Relaxed point defects in AgInZnTe3 (C2221)

Each is one defect in a periodic cell, named by the atoms that it adds and removes. Nearby atoms may have rearranged, and its site needn't be the most stable one. Unless it was free, the lattice is the bulk crystal's, which may come from another functional.

One Ag vacancy (Ag11In12Te36Zn12), relaxed in r2SCAN+rVV10:
71
Lattice="0 0 -12.6113 9.4842 9.5006 0 18.9685 0 -12.6113" pbc="T T T"
Ag 26.87 9.386 -22.2
In 20.614 3.109 -22.144
Zn 23.735 6.324 -22.06
Te 18.955 1.497 -20.533
Te 22.246 4.741 -20.522
Te 25.189 7.949 -20.523
Zn 14.236 0 -18.917
In 17.363 3.147 -18.925
Ag 20.654 6.304 -18.907
Te 9.476 1.658 -17.361
Te 15.705 1.551 -17.311
Te 12.762 4.76 -17.312
Te 18.978 4.779 -17.316
Te 15.643 7.898 -17.325
Te 22.278 7.894 -17.346
In 11.105 0.006 -15.779
Zn 14.251 3.176 -15.774
Ag 17.287 6.329 -15.77
In 20.546 3.096 -15.699
Zn 23.74 6.332 -15.744
In 11.13 6.392 -15.69
Zn 14.182 9.444 -15.697
Ag 17.386 0.114 -15.634
Te 6.177 1.597 -14.185
Te 12.78 1.607 -14.193
Te 9.462 4.692 -14.193
Te 22.274 4.745 -14.192
Te 15.66 4.774 -14.182
Te 18.979 7.849 -14.191
Te 25.176 7.943 -14.184
Te 12.64 8.069 -14.05
Te 19.143 1.415 -13.969
In 17.376 3.133 -12.665
Zn 14.154 6.395 -12.664
In 7.86 0 -12.611
Zn 14.216 0 -12.611
Zn 4.67 3.106 -12.559
Ag 11.168 3.199 -12.615
Ag 20.652 6.302 -12.607
In 7.892 6.367 -12.558
Te 9.659 8.085 -11.253
Te 3.156 1.432 -11.172
Te 15.692 1.558 -11.038
Te 9.494 1.652 -11.032
Te 6.176 4.726 -11.041
Te 12.79 4.756 -11.031
Te 18.946 4.809 -11.029
Te 15.661 7.903 -11.037
Te 22.264 7.894 -11.029
Zn 4.698 0.057 -9.525
Ag 7.802 3.171 -9.453
Zn 14.256 3.169 -9.479
Ag 17.27 6.337 -9.451
In 11.062 6.404 -9.523
In 20.589 9.494 -9.443
Te 6.158 1.602 -7.898
Te 12.794 1.607 -7.876
Te 9.494 4.721 -7.907
Te 15.663 4.762 -7.863
Te 18.96 7.843 -7.861
Te 12.775 7.945 -7.904
Ag 1.666 0 -6.306
In 7.827 0 -6.306
Zn 4.697 3.158 -6.304
Ag 11.169 3.197 -6.316
Zn 14.181 6.342 -6.307
In 7.878 6.353 -6.298
Te 3.291 1.555 -4.707
Te 6.178 4.739 -4.748
Te 9.471 8.004 -4.689
Ag 7.786 3.164 -3.16
